Relaxed surfaces of Pt2Rh2O8Cs (Cmcm)

Miller indices refer to the conventional cell with roughly a = 6.2 Å, b = 10.7 Å, c = 14.1 Å. A slab's termination, or an adsorbate's site, needn't be the most stable one. Unless it was free, the lattice is the bulk crystal's, which may come from another functional.

A (001) slab (4 Cs, 32 O, 8 Pt and 8 Rh atoms, net moment 3.9 μB), relaxed in r2SCAN:
52
Lattice="6.1844 0 0 -0.0082 10.7069 0 0 0 30.4621" pbc="T T F"
Cs 3.021 8.957 8.5
O 0.007 1.77 10.746
O 1.554 4.452 10.737
O 3.094 7.13 10.737
O 4.643 9.816 10.746
O 3.093 1.773 10.782
O 4.633 4.457 10.766
O -0.003 7.145 10.759
O 1.53 9.822 10.762
Pt 0.001 0.006 11.726
Rh 3.093 0.005 11.731
Pt 1.542 2.677 11.703
Rh 4.641 2.677 11.697
Rh -0.003 5.347 11.688
Pt 3.088 5.344 11.706
Rh 1.536 8.025 11.723
Pt 4.636 8.027 11.718
O 6.179 3.575 12.636
O 1.535 0.898 12.693
O 4.646 0.897 12.674
O 3.084 3.575 12.673
O 1.538 6.234 12.655
O 4.632 6.245 12.674
O 3.083 8.918 12.654
O 6.169 8.92 12.693
Cs 3.147 1.75 15.232
Cs 0.051 7.104 15.23
O 1.544 0.892 17.789
O 4.635 0.881 17.807
O 3.081 3.567 17.769
O 6.179 3.564 17.808
O 1.55 6.251 17.788
O 4.623 6.252 17.769
O 3.082 8.928 17.826
O 6.172 8.928 17.789
Pt 1.548 2.674 18.744
Rh 4.632 2.672 18.739
Rh -0.004 5.358 18.731
Pt 3.089 5.359 18.736
Rh 1.545 8.03 18.765
Pt 4.63 8.03 18.759
Pt -0.008 10.698 18.756
Rh 3.085 10.7 18.774
O 0.006 1.777 19.726
O 3.093 1.792 19.703
O 1.555 4.463 19.716
O 4.626 4.468 19.7
O -0.003 7.126 19.681
O 3.095 7.124 19.716
O 1.537 9.811 19.696
O 4.642 9.806 19.725
Cs 6.117 3.603 21.962

A (001) slab (2 Cs, 16 O, 4 Pt and 4 Rh atoms, net moment 1.7 μB), relaxed in r2SCAN with the first 9 atoms held:
26
Lattice="6.1803 0 0 -3.0901 5.357 0 0 0 27.9127" pbc="T T F"
Cs 0 3.504 12.682
O -1.547 4.473 15.231
O 1.547 4.473 15.231
O 0 1.781 15.25
O 3.09 1.789 15.268
Pt 0 0 16.202
Pt 3.09 0 16.202
Rh -1.545 2.679 16.202
Rh 1.545 2.679 16.202
O 1.542 0.806 8.22
O 4.638 0.806 8.22
O 0 3.488 8.271
O 3.09 3.492 8.268
Rh 1.547 2.597 9.162
Rh 4.634 2.597 9.162
Pt 0 5.284 9.17
Pt 3.09 5.282 9.179
O 0 1.711 10.123
O 3.09 1.711 10.111
O -1.544 4.393 10.144
O 1.544 4.393 10.144
O 1.537 0.875 17.195
O 4.644 0.875 17.195
O 0 3.577 17.184
O 3.09 3.594 17.188
Cs 3.09 1.869 19.302
